Relaxed surfaces of PbTi2O6 (C2/m)

Miller indices refer to the conventional cell with roughly a = 9.9 Å, b = 3.7 Å, c = 6.8 Å, beta = 115.8°. A slab's termination, or an adsorbate's site, needn't be the most stable one. Unless it was free, the lattice is the bulk crystal's, which may come from another functional.

A (10-1) slab (24 O, 4 Pb and 8 Ti atoms), relaxed in r2SCAN:
36
Lattice="3.6573 0 0 0 9.1713 0 0 0 26.7061" pbc="T T F"
O 0 1.3 7.346
O 1.829 8.312 7.662
Ti 0 8.752 8.047
O 0 4.213 8.054
Pb 1.829 5.548 8.526
O 0 6.76 8.57
Ti 0 2.39 8.782
O 1.829 2.661 9.222
O 0 0.438 9.663
O 1.829 5.074 10.588
O 0 2.891 10.874
Ti 1.829 3.092 11.274
O 1.829 7.876 11.45
Pb 0 0.024 11.765
O 1.829 1.328 12.006
Ti 1.829 6.104 12.144
O 0 6.305 12.54
O 1.829 4.121 12.856
O 0 8.748 13.85
O 1.829 6.564 14.166
Ti 0 6.764 14.562
O 0 2.37 14.7
Pb 1.829 3.674 14.941
O 0 4.993 15.256
Ti 0 0.606 15.432
O 1.829 0.807 15.832
O 0 7.795 16.118
O 1.829 3.26 17.043
O 0 1.036 17.484
Ti 1.829 1.308 17.924
O 1.829 6.108 18.136
Pb 0 7.321 18.18
Ti 1.829 4.117 18.659
O 1.829 8.656 18.652
O 0 4.556 19.044
O 1.829 2.398 19.36

A (20-1) slab (36 O, 6 Pb and 12 Ti atoms), relaxed in r2SCAN:
54
Lattice="6.6164 0 0 -2.0216 7.0297 0 0 0 28.7007" pbc="T T F"
Pb 4.613 6.6 7.243
O 1.627 1.323 7.601
O 2.981 0.811 7.888
O 1.937 4.328 8.008
O -0.48 5.661 8.387
Ti 2.568 2.721 8.607
Ti 1.224 5.923 8.676
O 4.329 3.092 8.924
O 3.166 6.721 8.917
O 2.319 2.599 10.385
O 1.354 6.022 10.501
Ti 4.431 3.173 10.749
Ti 3.369 6.689 10.762
O 0.563 0.189 11.104
O -0.408 3.657 11.123
O 4.804 1.382 11.229
O 3.85 4.914 11.215
Pb 1.011 2.193 12.061
Pb -0.036 5.701 12.06
O 3.749 2.983 12.752
O 2.745 6.498 12.774
O 2.423 0.707 12.952
O 1.423 4.203 12.965
Ti 4.248 1.227 13.207
Ti 3.232 4.733 13.213
O -0.416 1.789 13.61
O -1.411 5.295 13.605
O 4.325 1.252 15.096
O 3.329 4.757 15.091
Ti -0.318 1.813 15.488
Ti -1.334 5.32 15.494
O 1.49 2.343 15.736
O 0.491 5.839 15.748
O 0.169 0.048 15.927
O -0.836 3.563 15.948
Pb 2.95 0.845 16.64
Pb 1.903 4.354 16.64
O 5.68 1.632 17.486
O 4.726 5.164 17.471
O 3.322 2.889 17.578
O 2.35 6.357 17.596
Ti 4.139 6.887 17.939
Ti 5.099 3.373 17.951
O 1.56 0.525 18.199
O 0.595 3.947 18.316
O 5.201 3.454 19.777
O 4.342 6.855 19.784
Ti 1.69 0.624 20.025
Ti 0.346 3.825 20.094
O 3.394 0.886 20.314
O 0.977 2.218 20.692
O -0.067 5.735 20.813
O 1.287 5.224 21.1
Pb 2.896 6.975 21.457

A (110) slab (24 O, 4 Pb and 8 Ti atoms), relaxed in r2SCAN:
36
Lattice="5.2426 0 0 -2.5014 6.1253 0 0 0 27.1944" pbc="T T F"
O 2.67 3.155 7.468
O -2.03 5.981 7.524
Ti -1.272 4.416 8.014
O -0.157 2.559 8.412
O 0.588 4.925 8.364
Pb 4.13 0.668 8.716
Ti 1.55 3.156 8.907
O 3.127 4.38 9.584
O 2.347 1.527 9.671
O 4.509 0.352 10.843
O 1.196 3.574 10.857
Ti 2.774 4.814 11.414
Pb 2.692 1.189 11.909
O -0.75 5.411 11.864
O 3.704 3.057 11.975
Ti 0.205 3.614 12.419
O 1.744 4.871 12.93
O 0.965 2.005 13.063
O 3.142 0.85 14.131
O -0.139 4.109 14.265
Ti 1.4 5.365 14.776
O -2.099 5.923 15.22
Pb 1.414 1.666 15.286
O 2.355 3.569 15.33
Ti -1.169 4.166 15.78
O 0.409 5.406 16.338
O -0.403 2.503 16.352
O 1.76 1.328 17.524
O -1.522 4.599 17.61
Ti 0.055 5.824 18.288
Pb -0.023 2.186 18.479
O 4.263 0.296 18.782
O 1.017 4.055 18.83
Ti 2.878 4.564 19.18
O 3.636 2.999 19.671
O -1.064 5.824 19.726

A (001) slab (18 O, 3 Pb and 6 Ti atoms), relaxed in r2SCAN with the first 12 atoms held:
27
Lattice="3.6573 0 0 -1.8287 4.9133 0 0 0 31.6029" pbc="T T F"
Ti 0 0.061 11.704
O 0 1.874 12.173
O 1.829 4.106 13.39
Pb 0 2.925 14.026
O 1.829 1.744 14.663
O 0 3.975 15.879
Ti 1.829 0.875 16.348
O 0 1.289 16.53
O 1.829 2.572 17.562
Ti 0 2.986 17.744
O 0 4.799 18.213
O 0 2.118 19.429
O 1.829 0.921 7.105
Pb 0 0.062 7.96
O 0 3.627 8.572
O 0 1.049 9.844
Ti 0 2.863 10.305
O 1.829 3.28 10.487
O 0 4.564 11.512
Pb 1.829 0.924 20.079
O 1.829 4.776 20.822
O 1.829 2.125 21.929
Ti 1.829 3.955 22.638
O 0 4.369 22.621
Ti 1.829 1.299 23.594
O 0 0.734 23.827
O 1.829 2.924 24.255
